Relaxed structures from a DFT study of CH2C adsorbed on Al/Rh-terminated RhAl(110)

They can include metastable forms and reference structures, such as a clean host or a free molecule. Learned potentials proposed many of the starting structures, and made any amorphous part.

A slab (Al32C2H2Rh32), relaxed in rev-vdW-DF2 with the first 32 atoms held:
68
Lattice="10.3569 0 0 -3.4523 9.7646 0 0 0 22.5" pbc="T T F"
Rh 0.863 1.221 6
Al 3.452 1.221 6
Rh 6.042 1.221 6
Al 8.631 1.221 6
Al 0 3.662 6
Rh 2.589 3.662 6
Al 5.178 3.662 6
Rh 7.768 3.662 6
Rh -0.863 6.103 6
Al 1.726 6.103 6
Rh 4.315 6.103 6
Al 6.905 6.103 6
Al -1.726 8.544 6
Rh 0.863 8.544 6
Al 3.452 8.544 6
Rh 6.042 8.544 6
Al 0 0 8.114
Rh 2.589 0 8.114
Al 5.178 0 8.114
Rh 7.768 0 8.114
Rh -0.863 2.441 8.114
Al 1.726 2.441 8.114
Rh 4.315 2.441 8.114
Al 6.905 2.441 8.114
Al -1.726 4.882 8.114
Rh 0.863 4.882 8.114
Al 3.452 4.882 8.114
Rh 6.042 4.882 8.114
Rh -2.589 7.324 8.114
Al 0 7.324 8.114
Rh 2.589 7.324 8.114
Al 5.179 7.324 8.114
Rh 0.86 1.237 10.207
Al 3.462 1.214 10.245
Rh 6.052 1.212 10.183
Al 8.632 1.22 10.245
Rh 7.766 3.649 10.192
Al -0.009 3.669 10.244
Rh 2.573 3.659 10.207
Al 5.174 3.662 10.234
Rh -0.852 6.109 10.192
Al 1.728 6.102 10.245
Rh 4.304 6.107 10.186
Al 6.898 6.108 10.247
Al -1.727 8.548 10.234
Rh 0.874 8.537 10.183
Rh 6.034 8.553 10.186
Al 3.453 8.544 10.256
Rh 4.348 2.446 12.238
Rh 6.003 4.889 12.244
Rh 7.749 7.357 12.244
Rh -0.857 9.732 12.238
Rh 7.784 0.032 12.26
Rh -0.855 2.56 12.335
Rh 0.754 4.836 12.335
Rh 2.565 7.298 12.26
Al 0.005 0.049 12.447
Al 5.177 0.001 12.412
Al 3.408 4.861 12.446
Al 8.531 4.953 12.425
Al 5.168 7.331 12.42
Al 1.851 2.353 12.521
Al 6.92 2.465 12.479
Al -0.017 7.302 12.479
C 0.435 3.356 13.728
C 0.992 2.962 14.895
H 0.661 2.056 15.416
H 1.737 3.579 15.414

A slab (Al32C2H2Rh32), relaxed in rev-vdW-DF2 with the first 32 atoms held:
68
Lattice="10.3569 0 0 -3.4523 9.7646 0 0 0 22.5" pbc="T T F"
Rh 0.863 1.221 6
Al 3.452 1.221 6
Rh 6.042 1.221 6
Al 8.631 1.221 6
Al 0 3.662 6
Rh 2.589 3.662 6
Al 5.178 3.662 6
Rh 7.768 3.662 6
Rh -0.863 6.103 6
Al 1.726 6.103 6
Rh 4.315 6.103 6
Al 6.905 6.103 6
Al -1.726 8.544 6
Rh 0.863 8.544 6
Al 3.452 8.544 6
Rh 6.042 8.544 6
Al 0 0 8.114
Rh 2.589 0 8.114
Al 5.178 0 8.114
Rh 7.768 0 8.114
Rh -0.863 2.441 8.114
Al 1.726 2.441 8.114
Rh 4.315 2.441 8.114
Al 6.905 2.441 8.114
Al -1.726 4.882 8.114
Rh 0.863 4.882 8.114
Al 3.452 4.882 8.114
Rh 6.042 4.882 8.114
Rh -2.589 7.324 8.114
Al 0 7.324 8.114
Rh 2.589 7.324 8.114
Al 5.179 7.324 8.114
Rh 0.851 1.224 10.181
Al 3.442 1.226 10.239
Rh 6.046 1.23 10.186
Al 8.633 1.221 10.231
Rh 2.579 3.671 10.183
Al 5.174 3.668 10.231
Rh 7.774 3.655 10.182
Rh -0.848 6.09 10.181
Rh 4.304 6.131 10.222
Al 6.911 6.096 10.243
Al -1.731 8.543 10.229
Rh 0.867 8.53 10.19
Rh 6.024 8.538 10.226
Al -0.005 3.655 10.256
Al 1.727 6.104 10.257
Al 3.453 8.553 10.257
Rh 2.55 0.008 12.236
Rh 4.282 2.471 12.242
Rh 6.052 4.839 12.236
Rh -2.537 7.317 12.231
Rh 7.646 0.01 12.34
Rh 9.455 2.396 12.256
Rh 0.864 4.886 12.26
Rh 2.52 7.431 12.348
Al 5.072 0.076 12.398
Al 1.693 2.43 12.423
Al 3.459 4.916 12.392
Al 8.626 4.864 12.417
Al 6.876 9.741 12.444
Al 6.877 2.428 12.488
Al -0.007 7.348 12.462
Al 5.357 7.224 12.559
C 4.057 8.181 13.662
C 3.044 7.909 14.569
H 2.421 8.706 14.995
H 3.061 6.986 15.161

A slab (Al32C2H2Rh32), relaxed in rev-vdW-DF2 with the first 32 atoms held:
68
Lattice="10.3569 0 0 -3.4523 9.7646 0 0 0 22.5" pbc="T T F"
Rh 0.863 1.221 6
Al 3.452 1.221 6
Rh 6.042 1.221 6
Al 8.631 1.221 6
Al 0 3.662 6
Rh 2.589 3.662 6
Al 5.178 3.662 6
Rh 7.768 3.662 6
Rh -0.863 6.103 6
Al 1.726 6.103 6
Rh 4.315 6.103 6
Al 6.905 6.103 6
Al -1.726 8.544 6
Rh 0.863 8.544 6
Al 3.452 8.544 6
Rh 6.042 8.544 6
Al 0 0 8.114
Rh 2.589 0 8.114
Al 5.178 0 8.114
Rh 7.768 0 8.114
Rh -0.863 2.441 8.114
Al 1.726 2.441 8.114
Rh 4.315 2.441 8.114
Al 6.905 2.441 8.114
Al -1.726 4.882 8.114
Rh 0.863 4.882 8.114
Al 3.452 4.882 8.114
Rh 6.042 4.882 8.114
Rh -2.589 7.324 8.114
Al 0 7.324 8.114
Rh 2.589 7.324 8.114
Al 5.179 7.324 8.114
Rh 0.841 1.246 10.205
Al 3.453 1.22 10.239
Rh 6.067 1.203 10.21
Al 8.627 1.214 10.24
Rh 7.799 3.648 10.207
Al 0.012 3.678 10.235
Rh 2.584 3.664 10.186
Al 5.173 3.666 10.242
Rh -0.859 6.099 10.185
Rh 4.306 6.109 10.183
Al 6.904 6.101 10.239
Al -1.72 8.54 10.241
Rh 0.873 8.537 10.182
Rh 6.017 8.56 10.208
Al 1.722 6.097 10.254
Al 3.443 8.531 10.251
Rh 4.295 2.435 12.245
Rh 6.031 4.902 12.241
Rh 7.77 7.305 12.244
Rh -0.841 9.761 12.239
Rh 0.837 4.848 12.259
Rh 2.586 7.319 12.258
Al 5.168 0.007 12.433
Rh 7.774 0.007 12.393
Rh 9.439 2.356 12.372
Al 6.806 2.518 12.406
Al 3.448 4.869 12.429
Al -0.01 7.316 12.429
Al 5.191 7.317 12.435
Al -3.347 9.7 12.393
Al 1.722 2.419 12.461
Al 8.612 4.878 12.454
C 8.643 1.331 13.767
C 8.086 0.455 14.67
H 7.158 0.711 15.194
H 5.266 9.484 15.183

A slab (Al32C2H2Rh32), relaxed in rev-vdW-DF2 with the first 32 atoms held:
68
Lattice="10.3569 0 0 -3.4523 9.7646 0 0 0 22.5" pbc="T T F"
Rh 0.863 1.221 6
Al 3.452 1.221 6
Rh 6.042 1.221 6
Al 8.631 1.221 6
Al 0 3.662 6
Rh 2.589 3.662 6
Al 5.178 3.662 6
Rh 7.768 3.662 6
Rh -0.863 6.103 6
Al 1.726 6.103 6
Rh 4.315 6.103 6
Al 6.905 6.103 6
Al -1.726 8.544 6
Rh 0.863 8.544 6
Al 3.452 8.544 6
Rh 6.042 8.544 6
Al 0 0 8.114
Rh 2.589 0 8.114
Al 5.178 0 8.114
Rh 7.768 0 8.114
Rh -0.863 2.441 8.114
Al 1.726 2.441 8.114
Rh 4.315 2.441 8.114
Al 6.905 2.441 8.114
Al -1.726 4.882 8.114
Rh 0.863 4.882 8.114
Al 3.452 4.882 8.114
Rh 6.042 4.882 8.114
Rh -2.589 7.324 8.114
Al 0 7.324 8.114
Rh 2.589 7.324 8.114
Al 5.179 7.324 8.114
Rh 0.858 1.214 10.2
Al 3.454 1.227 10.237
Rh 6.06 1.207 10.193
Al 8.636 1.226 10.249
Al 0.004 3.664 10.245
Rh 2.585 3.665 10.183
Al 5.173 3.658 10.237
Rh 7.768 3.662 10.182
Rh -0.863 6.103 10.189
Al 1.725 6.098 10.245
Rh 4.32 6.109 10.2
Al 6.9 6.113 10.246
Al -1.737 8.546 10.246
Rh 0.863 8.544 10.182
Al 3.449 8.537 10.249
Rh 6.022 8.558 10.215
Rh 2.612 -0.001 12.24
Rh 4.309 2.446 12.243
Rh -0.862 2.458 12.235
Rh 6.05 4.861 12.24
Rh 2.573 7.316 12.235
Rh 7.674 0.067 12.313
Rh 0.871 4.877 12.258
Rh -2.493 7.255 12.253
Al 5.151 0.021 12.434
Al 1.74 2.449 12.445
Al 6.875 2.46 12.434
Al -1.706 4.851 12.444
Al 3.449 4.866 12.445
Al 0.036 7.315 12.444
Al 0.077 0.005 12.459
Al 5.199 7.249 12.459
C 5.63 8.835 13.617
C 4.752 9.455 14.516
H 8.459 0.638 15.003
H 3.944 8.897 15.002

A slab (Al32C2H2Rh32), relaxed in rev-vdW-DF2 with the first 32 atoms held:
68
Lattice="10.3569 0 0 -3.4523 9.7646 0 0 0 22.5" pbc="T T F"
Rh 0.863 1.221 6
Al 3.452 1.221 6
Rh 6.042 1.221 6
Al 8.631 1.221 6
Al 0 3.662 6
Rh 2.589 3.662 6
Al 5.178 3.662 6
Rh 7.768 3.662 6
Rh -0.863 6.103 6
Al 1.726 6.103 6
Rh 4.315 6.103 6
Al 6.905 6.103 6
Al -1.726 8.544 6
Rh 0.863 8.544 6
Al 3.452 8.544 6
Rh 6.042 8.544 6
Al 0 0 8.114
Rh 2.589 0 8.114
Al 5.178 0 8.114
Rh 7.768 0 8.114
Rh -0.863 2.441 8.114
Al 1.726 2.441 8.114
Rh 4.315 2.441 8.114
Al 6.905 2.441 8.114
Al -1.726 4.882 8.114
Rh 0.863 4.882 8.114
Al 3.452 4.882 8.114
Rh 6.042 4.882 8.114
Rh -2.589 7.324 8.114
Al 0 7.324 8.114
Rh 2.589 7.324 8.114
Al 5.179 7.324 8.114
Rh 0.862 1.22 10.185
Al 3.45 1.216 10.239
Rh 6.042 1.221 10.184
Al 8.635 1.222 10.246
Al 0.001 3.658 10.244
Rh 2.59 3.661 10.189
Al 5.179 3.665 10.244
Rh 7.769 3.662 10.194
Rh -0.86 6.104 10.185
Al 1.725 6.103 10.243
Rh 4.308 6.101 10.202
Al 6.901 6.107 10.243
Rh 0.879 8.538 10.191
Rh 6.038 8.536 10.203
Al -1.72 8.55 10.242
Al 3.457 8.539 10.256
Rh 2.594 0.004 12.25
Rh 7.77 0.019 12.24
Rh 4.316 2.433 12.242
Rh 0.862 4.879 12.241
Rh 6.098 4.858 12.243
Rh -2.554 7.323 12.244
Rh -0.853 2.443 12.255
Rh 2.557 7.328 12.293
Al 0.017 0.007 12.439
Al 1.724 2.429 12.445
Al 6.915 2.434 12.437
Al 3.452 4.829 12.436
Al -1.7 4.876 12.441
Al 0.014 7.338 12.447
Al 1.715 9.763 12.436
Al 5.258 7.344 12.462
C 3.88 6.537 13.69
C 3.718 5.824 14.838
H 2.728 5.676 15.289
H 4.568 5.432 15.407
